Relaxed surfaces of La3N2Sb (P21/m)

Miller indices refer to the conventional cell with roughly a = 8.6 Å, b = 3.9 Å, c = 9.2 Å, beta = 91.9°. A slab's termination, or an adsorbate's site, needn't be the most stable one. Unless it was free, the lattice is the bulk crystal's, which may come from another functional.

A (101) slab (12 La, 8 N and 4 Sb atoms), relaxed in r2SCAN+rVV10 with the first 12 atoms held:
24
Lattice="3.7442 0 0 0 12.4879 0 0 0 25.3325" pbc="T T F"
N 2.808 8.023 10.438
La 0.936 9.501 10.786
La 0.936 6.139 11.027
Sb 2.808 12.124 11.216
N 2.808 4.189 11.307
La 0.936 2.507 11.352
N 0.936 2.733 14.025
La 2.808 4.416 13.981
Sb 0.936 7.287 14.116
La 2.808 0.784 14.305
La 2.808 9.91 14.546
N 0.936 11.387 14.894
Sb 0.936 1.71 7.851
La 2.808 11.459 8.071
La 2.808 7.809 8.218
N 0.936 9.855 8.386
La 2.808 4.295 8.533
N 0.936 5.97 8.604
N 2.808 0.953 16.728
La 0.936 2.628 16.8
N 2.808 9.556 16.946
La 0.936 11.602 17.114
La 0.936 7.952 17.262
Sb 2.808 5.212 17.481

A (11-2) slab (24 La, 16 N and 8 Sb atoms), relaxed in r2SCAN+rVV10 with the first 24 atoms held:
48
Lattice="9.1075 0 0 -3.1409 11.4931 0 0 0 24.9765" pbc="T T F"
La 0.401 9.722 10.572
La 0.287 5.774 10.857
Sb 3.064 7.881 10.865
N -1.507 11.124 11.023
La 0.111 1.885 11.065
N 7.447 3.945 11.11
N -1.481 7.548 11.114
N 7.474 0.369 11.201
La 5.855 9.608 11.159
Sb 2.902 3.612 11.359
La 5.68 5.719 11.367
La 5.566 1.771 11.652
La 2.002 0.248 13.324
La -1.252 7.793 13.609
Sb 1.525 9.9 13.617
N 0.095 1.65 13.775
La 7.679 3.904 13.817
La 7.457 0.134 13.911
N 5.908 5.964 13.862
N 6.087 9.567 13.866
N 5.934 2.388 13.953
Sb 1.363 5.631 14.111
La 4.14 7.738 14.119
La 4.027 3.79 14.404
Sb 4.931 5.536 7.787
La 1.764 7.249 7.899
La 2.279 3.605 8.29
La 1.65 0.009 8.418
Sb 4.73 1.274 8.369
La -1.975 7.815 8.401
La 7.597 3.653 8.498
N 0.149 8.705 8.462
N 0.426 2.052 8.644
N 0.488 5.321 8.557
N 6.025 9.889 8.665
La 3.899 10.844 9.06
La 0.528 2.668 15.917
N 7.51 3.623 16.311
N 4.001 11.46 16.333
N 3.939 8.191 16.419
N 4.278 4.807 16.515
La 5.938 9.859 16.479
Sb 2.838 0.745 16.608
La 5.919 2.01 16.558
La 6.402 5.697 16.575
La 2.148 9.907 16.686
La 2.663 6.263 17.078
Sb -0.504 7.976 17.189
